Relaxed structures: Pnma NiSi(011) on R-3m Bi(01-12)

4 cells of NiSi(011) on 6 of Bi(01-12), with [01-1] along [20-2-1]; the film is strained by +2.9% and −4.6% in the plane and +1.7% along its normal. The learned potential PET-MAD placed the film on the substrate, for up to three pairs of terminations. DFT then relaxed up to 6 Å on each side of the interface, with the rest of the substrate held and the rest of the film rigid, and the same atoms of each slab alone.

The strained slab of Pnma NiSi(011) alone (80 Ni and 80 Si atoms), relaxed in r2SCAN+rVV10:
160
Lattice="4.5237 4.7916 0 -13.5711 14.3748 0 0 0 26.88" pbc="T T F"
Si 0.049 1.944 6.775
Si 2.89 3.719 6.767
Si -3.344 5.538 6.774
Si -0.503 7.313 6.766
Si -6.736 9.132 6.774
Si -3.895 10.907 6.766
Si -10.129 12.725 6.774
Si -7.288 14.5 6.767
Ni 2.635 5.899 7.53
Ni -0.758 9.493 7.53
Ni -4.15 13.086 7.53
Ni -7.543 16.68 7.53
Ni -1.281 5.287 7.593
Ni -4.674 8.881 7.592
Ni -8.066 12.474 7.592
Ni -11.459 16.068 7.593
Ni -3.191 3.399 7.788
Ni 0.864 3.91 7.796
Ni -6.584 6.993 7.788
Ni -2.528 7.504 7.796
Ni -9.976 10.586 7.788
Ni -5.921 11.098 7.796
Ni -13.369 14.18 7.788
Ni -9.314 14.691 7.796
Si -1.134 3.166 8.565
Si 0.662 6.07 8.575
Si -4.527 6.759 8.565
Si -2.73 9.664 8.575
Si -7.92 10.353 8.565
Si -6.123 13.257 8.575
Si -11.312 13.947 8.564
Si -9.516 16.851 8.575
Si 1.687 2.639 9.575
Si 3.512 5.489 9.556
Si -1.706 6.232 9.575
Si 0.119 9.082 9.555
Si -5.099 9.826 9.575
Si -3.274 12.676 9.555
Si -8.491 13.42 9.575
Si -6.667 16.27 9.556
Ni -2.36 4.115 10.375
Ni 1.521 4.773 10.372
Ni -5.753 7.709 10.375
Ni -1.872 8.366 10.372
Ni -9.146 11.302 10.375
Ni -5.264 11.96 10.372
Ni -12.539 14.896 10.375
Ni -8.657 15.554 10.372
Ni -0.302 2.726 10.715
Ni -3.694 6.319 10.715
Ni 0.201 6.961 10.714
Ni -7.087 9.913 10.715
Ni -3.192 10.555 10.714
Ni -10.48 13.507 10.715
Ni -6.585 14.149 10.714
Ni -9.977 17.742 10.714
Si -0.481 4.869 11.51
Si 2.253 6.752 11.507
Si -3.874 8.463 11.51
Si -1.14 10.345 11.507
Si -7.267 12.056 11.51
Si -4.533 13.939 11.507
Si -10.659 15.65 11.51
Si -7.926 17.533 11.507
Si 0.51 1.345 12.463
Si 2.295 4.253 12.471
Si -2.883 4.938 12.463
Si -1.098 7.847 12.471
Si -6.276 8.532 12.463
Si -4.491 11.44 12.471
Si -9.669 12.126 12.463
Si -7.884 15.034 12.471
Ni 0.315 3.486 13.27
Ni -3.077 7.079 13.27
Ni 0.959 7.628 13.276
Ni -6.47 10.673 13.27
Ni -2.433 11.222 13.276
Ni -9.863 14.267 13.27
Ni -5.826 14.815 13.276
Ni -9.219 18.409 13.276
Ni -1.001 5.703 13.61
Ni 3.035 6.248 13.617
Ni -4.394 9.296 13.61
Ni -0.357 9.842 13.617
Ni -7.787 12.89 13.61
Ni -3.75 13.436 13.617
Ni -11.179 16.484 13.61
Ni -7.143 17.029 13.617
Si -1.68 3.598 14.423
Si 1.054 5.486 14.416
Si -5.073 7.192 14.423
Si -2.339 9.079 14.416
Si -8.466 10.786 14.423
Si -5.731 12.673 14.416
Si -11.858 14.379 14.423
Si -9.124 16.267 14.416
Si 1.102 2.985 15.365
Si 3.833 4.875 15.354
Si -2.291 6.579 15.365
Si 0.44 8.469 15.354
Si -5.683 10.173 15.365
Si -2.953 12.062 15.354
Si -9.076 13.766 15.365
Si -6.346 15.656 15.354
Ni -0.868 2.224 16.16
Ni -4.261 5.817 16.16
Ni -0.234 6.373 16.16
Ni -7.654 9.411 16.16
Ni -3.626 9.966 16.16
Ni -11.047 13.005 16.16
Ni -7.019 13.56 16.16
Ni -10.412 17.154 16.16
Ni -2.21 4.433 16.492
Ni 1.839 4.964 16.496
Ni -5.603 8.027 16.492
Ni -1.553 8.558 16.496
Ni -8.995 11.62 16.492
Ni -4.946 12.151 16.496
Ni -12.388 15.214 16.492
Ni -8.339 15.745 16.496
Si -0.155 4.239 17.296
Si 1.661 7.106 17.282
Si -3.548 7.832 17.296
Si -1.732 10.7 17.282
Si -6.941 11.426 17.296
Si -5.125 14.293 17.282
Si -10.333 15.02 17.296
Si -8.518 17.887 17.282
Si -0.029 1.781 18.306
Si 2.685 3.671 18.294
Si -3.422 5.375 18.306
Si -0.707 7.264 18.294
Si -6.815 8.968 18.306
Si -4.1 10.858 18.294
Si -10.208 12.562 18.306
Si -7.493 14.452 18.294
Ni 2.488 5.833 19.048
Ni -0.905 9.427 19.048
Ni -4.298 13.021 19.048
Ni -7.691 16.614 19.048
Ni -1.369 5.144 19.064
Ni -4.762 8.737 19.064
Ni -8.155 12.331 19.064
Ni -11.547 15.924 19.064
Ni 0.715 3.841 19.34
Ni -2.678 7.435 19.34
Ni 1.231 8.05 19.276
Ni -6.071 11.028 19.34
Ni -2.161 11.644 19.276
Ni -9.463 14.622 19.34
Ni -5.554 15.238 19.276
Ni -8.947 18.831 19.276
Si -1.234 3.004 20.047
Si -4.627 6.598 20.047
Si -8.02 10.192 20.047
Si -11.412 13.785 20.047
Si 0.466 6.013 20.052
Si -2.927 9.607 20.052
Si -6.32 13.201 20.052
Si -9.713 16.794 20.052
